Relaxed structures: Fm-3m CoSi2(110) on Pnma GeSe(001)

2 cells of CoSi2(110) on 1 of GeSe(001), with [1-10] along [010]; the film is strained by +2.7% and +0.9% in the plane and −1.9% along its normal. The learned potential PET-MAD placed the film on the substrate, for up to three pairs of terminations. DFT then relaxed up to 6 Å on each side of the interface, with the rest of the substrate held and the rest of the film rigid, and the same atoms of each slab alone.

The strained slab of Fm-3m CoSi2(110) alone (14 Co and 28 Si atoms), relaxed in r2SCAN+rVV10:
42
Lattice="3.7854 0 0 0 10.9043 0 0 0 24" pbc="T T F"
Co 2.837 2.25 6.476
Co 2.837 7.702 6.476
Si 0.945 0.965 6.586
Si 0.945 3.535 6.586
Si 0.945 6.417 6.586
Si 0.945 8.987 6.586
Si 2.837 0.874 8.321
Si 2.837 3.625 8.321
Co 0.945 4.976 8.303
Si 2.837 6.327 8.321
Si 2.837 9.077 8.321
Co 0.945 10.428 8.303
Si 0.945 0.922 10.171
Co 2.837 2.25 10.156
Si 0.945 3.577 10.171
Si 0.945 6.374 10.171
Co 2.837 7.702 10.156
Si 0.945 9.03 10.171
Si 2.837 0.86 12.001
Si 2.838 3.64 12.001
Co 0.945 4.975 12.001
Si 2.837 6.312 12.001
Si 2.838 9.092 12.001
Co 0.945 10.427 12.001
Si 0.944 0.914 13.822
Co 2.835 2.25 13.837
Si 0.944 3.591 13.823
Si 0.944 6.366 13.822
Co 2.835 7.702 13.837
Si 0.944 9.043 13.823
Si 2.838 0.868 15.67
Si 2.838 3.637 15.67
Co 0.944 4.978 15.689
Si 2.838 6.32 15.67
Si 2.838 9.089 15.67
Co 0.944 10.43 15.689
Si 0.943 1.004 17.412
Si 0.944 3.498 17.406
Si 0.943 6.457 17.412
Si 0.944 8.95 17.406
Co 2.835 2.252 17.455
Co 2.835 7.704 17.455
